Relaxed structures from a DFT study of these cases:
- an O vacancy with 2 N in place of 2 O beside it near the interface of amorphous Al2O3 on amorphous InGaZnO4
- an O vacancy near the interface of amorphous Al2O3 on amorphous InGaZnO4

They can include metastable forms and reference structures, such as a clean host or a free molecule. Learned potentials proposed many of the starting structures, and made any amorphous part.

A periodic cell (Al52Ga20In20N2O155Zn20, charge +2), relaxed in r2SCAN:
269
Lattice="11 0 0 0 11 0 0 0 25.6374" pbc="T T T"
O 7.546 9.496 0.196
O 0.258 9.92 0.194
Ga 8.287 3.754 0.293
In 2.552 3.96 0.496
Zn 6.971 0.282 0.682
Zn 3.564 0.542 0.679
O 5.675 7.204 0.658
In 9.383 9.09 1.015
Ga 5.675 5.314 1.064
O 8.945 5.329 1.073
In 3.553 7.51 1.083
O 1.369 7.725 1.136
O 5.831 3.253 1.151
In 10.924 6.143 1.157
O 3.821 5.39 1.326
O 9.088 2.668 1.59
Zn 10.991 2.907 1.625
O 0.405 0.975 1.709
O 3.114 2.195 1.66
O 3.287 9.871 1.671
Zn 1.41 9.649 1.806
O 0.929 4.495 2.15
O 5.794 0.296 2.353
O 8.73 10.642 2.376
Ga 5.719 2.135 2.531
O 9.594 7.549 2.508
O 6.369 5.585 2.854
Zn 8.405 5.82 2.921
Ga 10.307 0.33 3.011
O 4.264 7.709 3.098
Ga 2.837 2.046 3.444
O 0.316 9.733 3.446
Zn 8.833 2.909 3.482
In 4.197 9.887 3.542
O 0.987 6.697 3.731
O 7.109 2.148 3.772
O 4.582 2.717 3.894
Zn 4.968 4.722 3.958
Ga 1.285 4.853 3.977
Ga 10.659 7.971 3.958
In 7.326 10.914 4.05
O 1.523 2.981 4.243
O 9.357 4.581 4.223
Zn 2.818 7.104 4.226
In 6.002 7.351 4.301
O 2.896 0.451 4.401
O 10.021 1.458 4.429
O 5.944 9.43 4.519
O 3.176 5.174 4.566
O 7.902 6.921 4.985
Zn 1.442 10.123 5.012
O 2.873 8.845 5.086
Ga 5.899 2.482 5.417
O 8.683 9.954 5.366
O 6.233 4.316 5.505
Zn 0.2 2.845 5.658
O 10.637 8.111 5.763
O 6.809 0.964 5.927
O 0.872 4.843 5.937
In 8.296 5.029 5.934
O 5.036 6.855 6.142
In 9.659 0.461 6.347
Zn 3.008 0.942 6.441
In 2.85 4.095 6.423
O 4.346 2.391 6.53
In 8.643 8.204 6.582
O 0.628 10.681 6.647
Zn 0.317 6.513 6.713
In 3.766 8.287 6.893
O 1.704 2.358 7.017
O 9.91 2.457 7.077
O 4.205 10.489 7.162
O 9.42 6.3 7.345
Zn 5.705 5.421 7.364
O 1.721 7.673 7.602
In 6.434 10.814 7.591
O 7.521 4.388 7.803
O 7.052 8.814 7.83
Ga 0.762 9.272 7.83
O 4.092 4.5 8.027
O 8.517 0.336 8.135
In 8.216 2.508 8.475
Ga 4.577 2.696 8.454
O 6.212 1.787 8.57
In 0.465 2.659 8.715
O 10.16 9.001 8.747
Zn 8.693 5.476 8.998
O 4.101 8.423 8.958
Ga 3.808 10.457 8.994
O 1.978 9.912 9.112
O 3.483 1.344 9.344
O 6.032 6.151 9.263
O 9.688 3.735 9.527
In 6.112 8.186 9.601
Zn 2.396 7.8 9.729
O 5.589 10.355 9.802
O 1.835 3.701 9.867
O 0.07 1.035 9.981
In 9.403 10.836 9.971
O 4.844 3.349 10.305
O 8.591 6.869 10.343
Ga 10.147 7.849 10.258
Ga 4.969 5.173 10.413
Zn 6.228 1.337 10.515
O 0.754 7.009 10.474
Zn 1.62 0.018 10.642
O 8.192 1.525 10.566
O 3.417 6.305 10.77
Ga 3.107 2.708 10.881
In 1.558 5.223 11.316
O 9.857 9.351 11.414
In 9.452 2.983 11.506
O 2.746 9.597 11.643
Zn 4.572 10.256 11.762
O 2.227 1.395 11.863
Zn 7.692 6.193 11.996
O 5.519 8.499 12.016
O 5.3 0.971 12.105
O 5.719 5.786 12.065
O 3.057 4.005 12.305
O 10.96 4.278 12.258
Ga 4.346 6.987 12.275
O 8.109 4.336 12.383
O 10.106 1.463 12.897
Ga 0.922 1.317 13.121
O 8.151 7.779 13.207
Ga 9.704 8.871 13.206
Ga 2.111 9.112 13.308
O 3.133 7.461 13.487
O 0.416 8.159 13.586
Ga 6.538 8.609 13.628
Ga 6.047 1.157 13.774
Zn 3.273 3.043 13.894
Al 0.156 4.167 13.984
O 1.277 10.754 13.966
Al 7.989 3.998 14.078
O 7.553 2.253 14.191
N 6.682 10.412 14.203
O 1.193 2.737 14.297
O 1.117 5.534 14.437
O 9.416 9.965 14.646
N 4.733 2.074 14.742
In 9.285 1.11 14.834
O 9.602 3.933 14.818
O 7.342 5.478 14.908
Al 0.565 7.108 15.015
O 3.092 9.368 15.018
O 5.611 7.663 15.108
Al 3.618 7.64 15.281
O 3.981 5.831 15.38
Al 5.692 5.72 15.659
Al 1.911 10.516 15.652
O 9.994 7.378 15.83
O 2.915 3.576 15.902
Al 7.067 10.132 15.948
Al 2.304 5.271 15.995
Al 8.383 6.571 16.104
O 1.973 7.16 16.085
Al 1.308 2.6 16.198
O 2.259 1.111 16.262
O 10.534 1.944 16.334
O 7.848 8.477 16.295
Al 9.7 9.198 16.332
Al 4.457 2.877 16.418
O 0.435 9.773 16.393
O 8.36 0.071 16.617
O 5.704 4.13 16.603
O 0.591 4.283 16.568
Al 9.833 3.626 16.711
O 5.589 9.826 16.825
Al 6.101 8.074 17.03
O 8.835 5.136 17.117
O 8.013 2.769 17.189
O 6.676 6.375 17.201
O 4.149 7.826 17.329
Al 7.224 4.307 17.537
O 2.695 10.254 17.654
O 2.552 5.327 17.811
Al 7.966 1.198 17.94
O 4.311 1.96 17.887
Al 4.21 9.522 17.869
O 1.495 2.558 18.149
Al 0.965 9.665 18.087
Al 2.626 1.113 18.171
Al 2.721 7.012 18.206
O 10.063 9.155 18.426
Al 1.132 4.403 18.457
O 10.19 3.492 18.564
O 1.334 8.05 18.606
O 6.5 0.543 18.664
O 6.62 8.417 18.746
O 0.052 5.786 18.829
O 0.828 0.228 18.916
Al 10.889 1.873 18.894
O 9.338 0.938 18.984
Al 9.415 5.055 19.208
Al 7.171 6.759 19.19
Al 10.655 7.464 19.226
O 7.384 4.787 19.252
O 8.903 6.859 19.275
Al 5.135 1.541 19.465
O 4.526 9.447 19.638
Al 9.481 10.327 19.687
Al 6.363 9.955 19.825
O 3.367 0.942 19.865
O 3.444 6.832 19.855
O 1.836 4.299 20.246
O 5.987 2.831 20.435
O 5.907 6.395 20.376
O 7.989 10.117 20.502
O 0.462 1.925 20.596
Al 4.806 7.798 20.715
Al 0.959 0.195 20.81
Al 6.089 4.636 20.798
O 5.575 0.393 20.887
O 9.717 4.749 20.935
Al 2.922 5.531 20.932
O 2.091 9.804 20.871
O 0.054 7.514 20.961
Al 3.768 10.546 20.968
O 10.445 10.326 21.113
Al 1.34 3.108 21.463
O 6.16 8.811 21.454
O 4.314 4.595 21.584
Al 6.579 1.69 21.83
Al 0.018 5.813 21.796
Al 1.654 8.2 21.75
O 3.594 8.235 22.005
O 1.797 6.323 22.055
O 8.246 2.361 22.241
Al 7.565 9.623 22.154
O 7.151 4.87 22.287
Al 8.835 4.218 22.389
O 2.675 2.479 22.494
O 0.991 0.414 22.614
O 0.457 4.065 22.616
O 3.867 10.976 22.769
Al 4.111 3.423 22.913
Al 10.583 10.218 22.918
O 6.971 0.121 23.01
O 9.03 9.086 23.014
O 5.59 2.459 23.114
O 9.751 5.962 23.076
Al 2.463 0.885 23.332
O 0.735 8.811 23.264
O 4.986 6.419 23.615
Al 4.123 7.901 23.631
Al 6.551 5.768 23.705
Al 9.247 7.467 23.773
Al 5.341 10.835 23.758
Al 8.698 1.744 23.861
O 9.971 0.543 24.196
O 9.316 3.56 24.178
O 7.546 7.175 24.189
O 5.336 9.125 24.238
Al 0.1 3.972 24.309
O 4.029 3.497 24.682
O 2.818 8.065 24.778
O 2.159 0.56 24.993
Al 5.699 2.679 25.003
Al 1.029 8.379 25.004
O 6.679 4.616 25.081
O 5.202 0.834 25.232
O 7.496 1.984 25.169
O 0.986 5.188 25.196
O 10.243 7.66 25.232
Al 6.529 8.233 25.201
O 0.592 2.605 25.317
Al 0.437 0.764 25.479

A periodic cell (Al52Ga20In20N2O155Zn20, charge +3, net moment 1 μB), relaxed in r2SCAN:
269
Lattice="11 0 0 0 11 0 0 0 25.6374" pbc="T T T"
O 7.587 9.515 0.202
O 0.284 9.933 0.239
Ga 8.324 3.766 0.306
In 2.595 3.948 0.523
Zn 7.006 0.287 0.738
Zn 3.587 0.529 0.688
O 5.707 7.214 0.664
In 9.41 9.109 1.036
Ga 5.705 5.32 1.069
O 9 5.335 1.091
In 3.591 7.528 1.097
O 5.854 3.251 1.174
In 10.968 6.16 1.173
O 1.408 7.739 1.155
O 3.854 5.392 1.36
O 9.087 2.666 1.614
Zn 10.983 2.909 1.633
O 3.108 2.177 1.687
O 3.29 9.887 1.714
O 0.414 0.983 1.753
Zn 1.418 9.653 1.863
O 0.939 4.474 2.174
O 5.785 0.299 2.38
O 8.713 10.665 2.41
O 9.564 7.579 2.529
Ga 5.702 2.135 2.554
O 6.379 5.593 2.866
Zn 8.417 5.838 2.914
Ga 10.289 0.355 3.043
O 4.257 7.725 3.115
Ga 2.795 2.019 3.47
Zn 8.778 2.92 3.485
O 0.284 9.75 3.481
In 4.168 9.905 3.607
O 0.92 6.714 3.697
O 7.079 2.146 3.817
O 4.539 2.724 3.899
Zn 4.909 4.742 3.906
Ga 1.24 4.881 3.974
Ga 10.62 8.001 3.985
In 7.293 10.939 4.092
O 9.335 4.577 4.24
Zn 2.758 7.126 4.164
In 5.994 7.353 4.294
O 2.846 0.448 4.446
O 1.581 3.023 4.368
O 10.021 1.49 4.472
O 5.938 9.425 4.543
O 3.131 5.22 4.556
O 7.887 6.931 5.009
Zn 1.412 10.151 5.045
O 2.789 8.813 5.095
Ga 5.759 2.489 5.437
O 8.656 10.04 5.447
O 6.138 4.312 5.493
Zn 0.057 2.932 5.632
O 10.601 8.151 5.801
O 0.775 4.902 5.911
In 8.255 5.019 5.934
O 6.638 0.978 5.962
O 5.016 6.843 6.131
In 2.725 4.043 6.316
In 9.634 0.551 6.426
O 4.168 2.41 6.552
In 8.592 8.24 6.587
Zn 2.788 0.933 6.688
Zn 0.227 6.528 6.749
O 0.635 10.733 6.723
In 3.693 8.208 6.882
O 9.693 2.622 7.049
O 1.48 2.49 7.119
O 4.122 10.37 7.105
Zn 5.649 5.372 7.266
O 9.339 6.316 7.39
In 6.306 10.81 7.601
O 1.628 7.657 7.669
O 7.384 4.43 7.77
O 7.007 8.83 7.843
Ga 0.657 9.252 7.845
O 3.928 4.521 8.022
O 8.375 0.419 8.149
Ga 4.319 2.61 8.496
In 8.018 2.551 8.492
O 6.012 1.863 8.657
In 0.203 3.047 8.713
O 10.015 9.043 8.726
O 3.197 1.14 8.945
Ga 3.719 10.264 8.935
Zn 8.481 5.521 9.004
O 4.057 8.336 8.966
O 1.834 9.831 9.236
O 5.805 6.05 9.292
O 9.395 3.827 9.62
In 6.165 8.076 9.579
O 5.479 10.404 9.741
O 10.774 1.284 9.82
Ga 4.275 5.187 9.783
Zn 2.167 7.806 9.771
Zn 1.539 0.594 9.963
O 1.585 3.954 9.999
In 9.272 10.871 9.977
Ga 9.873 7.894 10.245
O 4.374 3.379 10.328
O 8.239 6.976 10.295
O 0.435 7 10.513
Zn 6.047 1.304 10.557
O 7.982 1.479 10.623
O 3.162 6.315 10.723
Ga 2.751 3.039 11.194
O 9.641 9.374 11.4
O 2.122 1.381 11.622
In 9.296 2.801 11.553
In 1.048 5.338 11.636
O 3.043 9.036 11.641
Zn 4.579 10.169 11.575
O 5.71 8.491 11.775
Ga 4.201 7.322 11.941
Zn 7.474 6.102 12.005
O 5.009 0.937 12.13
O 10.991 3.588 12.314
O 8.07 4.296 12.473
O 5.516 5.989 12.484
O 2.652 4.201 12.611
O 10.005 1.083 12.88
Ga 0.893 1.24 12.954
O 8.219 7.666 13.219
Ga 9.658 8.909 13.207
Ga 2.149 9.001 13.27
Zn 4.051 5.113 13.405
O 3.193 7.222 13.475
O 0.424 8.237 13.522
Ga 6.549 8.399 13.537
O 0.319 5.608 13.71
Ga 5.671 0.63 13.765
O 1.526 10.724 13.825
Al 0.083 3.911 14.106
N 6.657 10.175 14.071
Al 7.911 4.08 14.174
O 0.912 2.356 14.402
O 6.683 2.764 14.351
Al 0.509 6.959 14.763
O 9.516 9.88 14.774
N 5.627 2.152 14.92
O 9.422 3.463 14.869
In 9.737 0.997 14.965
O 7.484 5.569 15
O 3.16 9.221 14.975
O 5.685 7.582 15.194
O 4.13 5.665 15.336
Al 3.663 7.514 15.253
Al 2.056 10.474 15.55
O 1.971 6.797 15.722
O 3.076 3.451 15.817
Al 5.846 5.782 15.768
O 10.13 7.298 15.842
Al 7.196 10.097 15.784
O 0.666 4.255 16.013
Al 1.486 2.518 16.116
Al 2.429 5.085 16.096
O 2.399 1.022 16.248
Al 8.522 6.582 16.175
O 8.177 0.399 16.34
O 8.012 8.495 16.344
Al 9.942 9.035 16.348
O 0.617 9.738 16.347
Al 4.634 2.939 16.421
O 10.691 1.874 16.65
O 5.811 4.226 16.735
Al 9.871 3.553 16.752
O 5.723 9.77 16.798
O 8.985 5.127 17.134
Al 6.326 8.104 17.056
O 8.119 2.838 17.333
O 6.849 6.403 17.285
O 4.145 7.722 17.316
Al 7.34 4.368 17.638
O 2.872 10.218 17.661
O 4.461 1.956 17.839
O 2.591 5.266 17.848
Al 7.983 1.202 17.895
Al 4.347 9.43 17.859
Al 1.164 9.656 18.043
Al 2.772 1.099 18.117
O 1.678 2.627 18.061
Al 2.854 6.93 18.354
O 10.205 9.14 18.36
O 10.42 3.545 18.533
O 1.47 8.007 18.52
O 6.577 0.51 18.679
Al 10.99 1.808 18.67
Al 1.261 4.334 18.696
O 0.978 0.231 18.824
O 0.209 5.778 18.843
O 6.737 8.429 18.784
O 9.414 0.863 18.854
Al 9.556 5.082 19.217
Al 10.81 7.461 19.222
O 7.539 4.834 19.331
Al 7.309 6.787 19.269
O 9.05 6.887 19.255
Al 5.234 1.542 19.457
Al 9.552 10.297 19.64
O 4.62 9.4 19.651
O 3.479 0.949 19.825
Al 6.445 9.965 19.849
O 3.533 6.764 19.963
O 0.55 1.938 20.447
O 6.078 2.843 20.435
O 1.945 4.282 20.378
O 6.006 6.404 20.411
O 8.081 10.117 20.508
Al 1.037 0.216 20.731
Al 6.186 4.642 20.85
Al 4.904 7.798 20.783
O 2.17 9.819 20.846
O 5.654 0.395 20.897
O 9.83 4.772 20.939
O 0.202 7.521 20.948
O 10.54 10.323 21.049
Al 3.847 10.556 20.95
Al 3.011 5.518 21.105
Al 1.349 3.032 21.509
O 6.251 8.819 21.487
O 4.426 4.584 21.66
Al 6.66 1.698 21.842
Al 0.111 5.839 21.829
Al 1.735 8.222 21.784
O 3.657 8.251 22.029
O 1.869 6.319 22.18
Al 7.652 9.643 22.169
O 8.326 2.373 22.253
O 7.25 4.879 22.323
Al 8.945 4.231 22.406
O 1.037 0.488 22.537
O 2.73 2.472 22.518
O 0.457 4.005 22.646
O 3.927 10.979 22.761
Al 4.175 3.387 22.949
Al 10.658 10.255 22.874
O 7.049 0.135 23.024
O 9.121 9.101 23.003
O 5.655 2.433 23.135
O 9.826 5.986 23.081
Al 2.508 0.865 23.325
O 0.821 8.879 23.276
O 5.063 6.455 23.611
Al 6.621 5.781 23.728
Al 4.178 7.924 23.663
Al 9.309 7.486 23.786
Al 5.403 10.856 23.765
Al 8.744 1.744 23.88
O 10.043 0.557 24.184
O 9.359 3.572 24.219
O 7.611 7.194 24.21
O 5.387 9.148 24.255
Al 0.145 3.956 24.35
O 4.084 3.486 24.711
O 2.864 8.083 24.799
O 2.181 0.531 24.981
Al 5.746 2.66 25.035
Al 1.074 8.416 25.024
O 6.722 4.634 25.113
O 7.537 1.984 25.186
O 1.036 5.175 25.227
O 10.304 7.679 25.241
Al 6.575 8.246 25.213
O 5.236 0.83 25.254
O 0.637 2.595 25.358
Al 0.473 0.761 25.508

A periodic cell (Al52Ga20In20N2O155Zn20, charge +4), relaxed in r2SCAN:
269
Lattice="11 0 0 0 11 0 0 0 25.6374" pbc="T T T"
O 7.58 9.511 0.201
O 0.277 9.93 0.234
Ga 8.307 3.768 0.272
In 2.595 3.953 0.515
Zn 6.984 0.27 0.747
Zn 3.574 0.532 0.685
O 5.7 7.21 0.653
In 9.405 9.117 1.026
Ga 5.697 5.319 1.063
O 8.999 5.325 1.084
In 3.589 7.533 1.092
O 5.846 3.252 1.168
In 10.973 6.165 1.172
O 1.409 7.742 1.152
O 3.848 5.394 1.362
O 9.091 2.726 1.619
Zn 10.998 2.907 1.627
O 0.388 0.984 1.743
O 3.093 2.181 1.684
O 3.28 9.893 1.715
Zn 1.411 9.655 1.858
O 0.931 4.479 2.174
O 5.767 0.303 2.389
O 8.694 10.684 2.398
Ga 5.69 2.141 2.549
O 9.553 7.581 2.514
O 6.375 5.601 2.857
Zn 8.405 5.85 2.903
Ga 10.274 0.357 3.043
O 4.255 7.734 3.11
Ga 2.788 2.031 3.468
Zn 8.772 2.925 3.496
O 0.268 9.755 3.47
In 4.158 9.918 3.606
O 0.906 6.724 3.686
O 7.071 2.154 3.808
O 4.531 2.736 3.895
Zn 4.9 4.755 3.891
Ga 1.231 4.893 3.97
Ga 10.603 8.007 3.974
Zn 2.744 7.14 4.142
In 7.277 10.947 4.09
O 9.328 4.593 4.222
In 5.986 7.364 4.29
O 1.578 3.037 4.37
O 2.827 0.462 4.451
O 10.013 1.506 4.463
O 3.126 5.239 4.547
O 5.921 9.437 4.556
O 7.885 6.951 4.993
Zn 1.389 10.151 5.04
O 2.776 8.823 5.079
Ga 5.759 2.508 5.429
O 8.65 10.056 5.435
O 6.136 4.33 5.484
Zn 0.058 2.945 5.636
O 10.598 8.176 5.788
O 0.769 4.921 5.905
In 8.255 5.043 5.917
O 6.645 1.001 5.962
O 5.025 6.862 6.142
In 2.721 4.064 6.302
In 9.619 0.569 6.417
O 4.165 2.433 6.541
Zn 2.781 0.959 6.636
In 8.584 8.259 6.572
Zn 0.23 6.555 6.73
O 0.622 10.756 6.716
In 3.696 8.238 6.859
O 1.482 2.513 7.118
O 9.702 2.633 7.052
O 4.105 10.402 7.079
Zn 5.657 5.379 7.256
O 9.343 6.342 7.368
In 6.298 10.844 7.602
O 1.623 7.687 7.662
O 7.397 4.456 7.756
O 7.01 8.862 7.842
Ga 0.652 9.284 7.844
O 3.922 4.542 8.011
O 8.375 0.44 8.152
Ga 4.31 2.627 8.482
In 8.026 2.574 8.481
O 6.018 1.917 8.642
In 0.218 3.054 8.72
O 10.022 9.066 8.741
O 3.174 1.183 8.947
O 4.047 8.372 8.949
Ga 3.692 10.31 8.901
Zn 8.516 5.532 8.978
O 1.826 9.861 9.24
O 5.819 6.047 9.318
In 6.152 8.082 9.544
O 9.405 3.834 9.622
Zn 2.168 7.809 9.726
O 5.437 10.496 9.699
Ga 4.265 5.202 9.755
O 10.761 1.315 9.876
Zn 1.534 0.619 9.986
O 1.604 3.971 10.016
In 9.265 10.873 9.977
O 4.393 3.399 10.326
O 8.293 6.961 10.286
Ga 9.905 7.912 10.254
Zn 6.036 1.359 10.543
O 0.471 7.017 10.519
O 7.975 1.477 10.64
O 3.213 6.353 10.734
Ga 2.78 3.06 11.209
O 9.645 9.38 11.416
In 9.324 2.774 11.54
Zn 4.571 10.226 11.511
O 2.142 1.404 11.644
In 1.062 5.351 11.643
O 5.704 8.56 11.634
O 3.029 9.097 11.671
Ga 4.179 7.456 11.902
Zn 7.588 6.096 11.96
O 5.04 0.966 12.159
O 10.979 3.618 12.322
O 8.009 4.252 12.473
O 2.723 4.263 12.599
O 5.663 6.298 12.721
O 10.024 1.083 12.912
Ga 0.916 1.241 12.977
O 8.245 7.613 13.217
Ga 9.633 8.889 13.219
Ga 2.138 9.025 13.301
Zn 4.056 5.281 13.39
O 3.231 7.25 13.48
Ga 6.469 8.147 13.483
O 0.418 8.25 13.548
Ga 5.695 0.468 13.742
O 0.349 5.615 13.716
O 1.516 10.734 13.87
N 6.62 9.979 14.029
Al 0.103 3.92 14.115
Al 7.963 4.126 14.182
O 0.958 2.387 14.392
O 6.719 2.701 14.409
Al 0.519 6.961 14.775
O 9.46 9.84 14.814
N 5.698 2.102 14.879
O 9.436 3.476 14.873
In 9.751 0.951 14.982
O 7.487 5.563 15.037
O 3.167 9.224 14.989
Al 3.677 7.523 15.299
O 5.687 7.549 15.289
O 4.126 5.658 15.354
Al 2.069 10.465 15.592
O 1.983 6.799 15.726
Al 7.235 9.999 15.729
O 3.091 3.441 15.816
Al 5.84 5.766 15.808
O 10.145 7.266 15.865
O 0.677 4.252 16.022
Al 1.493 2.515 16.116
Al 2.437 5.083 16.099
Al 8.532 6.566 16.22
O 8.076 0.424 16.255
O 2.411 1.025 16.255
Al 4.623 2.925 16.44
O 8.03 8.441 16.389
Al 9.957 8.992 16.381
O 0.613 9.726 16.358
O 10.697 1.862 16.632
O 5.824 4.182 16.722
Al 9.874 3.539 16.759
O 5.748 9.747 16.795
Al 6.325 8.075 17.084
O 8.99 5.106 17.157
O 8.12 2.817 17.321
O 6.841 6.361 17.333
O 4.13 7.718 17.333
O 2.87 10.2 17.643
Al 7.345 4.347 17.657
O 4.472 1.924 17.835
Al 7.96 1.169 17.857
O 2.597 5.255 17.852
Al 4.36 9.431 17.854
Al 2.763 1.082 18.125
O 1.68 2.616 18.059
Al 1.166 9.636 18.058
Al 2.853 6.918 18.369
O 10.204 9.114 18.365
O 10.418 3.519 18.535
O 1.464 7.987 18.53
O 6.574 0.489 18.682
Al 10.984 1.787 18.669
Al 1.267 4.318 18.7
O 0.985 0.221 18.818
O 9.409 0.818 18.795
O 6.739 8.407 18.805
O 0.21 5.754 18.853
Al 9.557 5.055 19.23
Al 10.808 7.436 19.23
Al 7.309 6.762 19.285
O 9.05 6.863 19.261
O 7.545 4.801 19.351
Al 5.236 1.517 19.466
O 4.619 9.39 19.648
Al 9.539 10.277 19.636
O 3.481 0.93 19.822
Al 6.443 9.947 19.857
O 3.535 6.748 19.974
O 0.539 1.923 20.444
O 6.069 2.824 20.437
O 1.949 4.264 20.38
O 6.004 6.381 20.42
O 8.076 10.114 20.516
Al 1.032 0.203 20.731
Al 4.906 7.782 20.787
O 2.162 9.805 20.836
O 5.652 0.376 20.904
Al 6.181 4.62 20.856
O 9.834 4.749 20.95
O 0.2 7.5 20.956
O 10.536 10.307 21.038
Al 3.844 10.534 20.955
Al 3.013 5.499 21.111
Al 1.345 3.014 21.509
O 6.251 8.805 21.491
O 4.425 4.566 21.666
Al 6.656 1.683 21.842
Al 0.112 5.814 21.843
Al 1.736 8.214 21.786
O 3.655 8.258 22.024
O 8.319 2.36 22.249
O 1.871 6.312 22.179
Al 7.649 9.633 22.176
O 7.244 4.864 22.327
Al 8.932 4.213 22.407
O 1.029 0.474 22.533
O 2.727 2.452 22.512
O 0.474 4.002 22.649
O 3.921 10.966 22.763
Al 4.17 3.365 22.947
Al 10.651 10.243 22.87
O 7.054 0.13 23.033
O 9.121 9.09 23.002
O 5.649 2.41 23.139
O 9.825 5.971 23.088
Al 2.501 0.849 23.323
O 0.817 8.87 23.272
O 5.057 6.459 23.595
Al 6.613 5.782 23.719
Al 4.176 7.93 23.659
Al 9.308 7.476 23.786
Al 5.4 10.856 23.765
Al 8.728 1.72 23.873
O 10.035 0.545 24.178
O 9.353 3.561 24.209
O 7.609 7.189 24.206
Al 0.14 3.953 24.348
O 5.386 9.148 24.252
O 4.079 3.477 24.707
O 2.862 8.085 24.794
O 2.171 0.525 24.979
Al 5.736 2.65 25.036
Al 1.072 8.414 25.021
O 6.714 4.637 25.106
O 7.537 1.983 25.194
O 1.03 5.172 25.227
O 10.301 7.673 25.242
Al 6.572 8.242 25.207
O 5.233 0.823 25.261
O 0.627 2.59 25.353
Al 0.462 0.757 25.499
